Relaxed crystal structures

Hf4BN3 (P4/mmm), relaxed in r2SCAN:
{"group": "P4/mmm", "cell": {"a": 3.239, "c": 9.276}, "sites": [["B", "1a", 0, 0, 0], ["Hf", "1c", 0.5, 0.5, 0], ["Hf", "2g", 0, 0, 0.2462], ["N", "2h", 0.5, 0.5, 0.2618], ["N", "1b", 0, 0, 0.5], ["Hf", "1d", 0.5, 0.5, 0.5]]}

La4N3F (Pm-3m), relaxed in r2SCAN:
{"group": "Pm-3m", "cell": {"a": 5.265}, "sites": [["La", "1a", 0, 0, 0], ["La", "3c", 0, 0.5, 0.5], ["F", "1b", 0.5, 0.5, 0.5], ["N", "3d", 0.5, 0, 0]]}

Ce4N3F (Cmmm), relaxed in r2SCAN:
{"group": "Cmmm", "cell": {"a": 7.222, "b": 10.194, "c": 3.591}, "sites": [["Ce", "4g", 0.2632, 0, 0], ["Ce", "4j", 0, 0.2557, 0.5], ["N", "2c", 0.5, 0, 0.5], ["N", "4e", 0.25, 0.25, 0], ["F", "2d", 0, 0, 0.5]]}
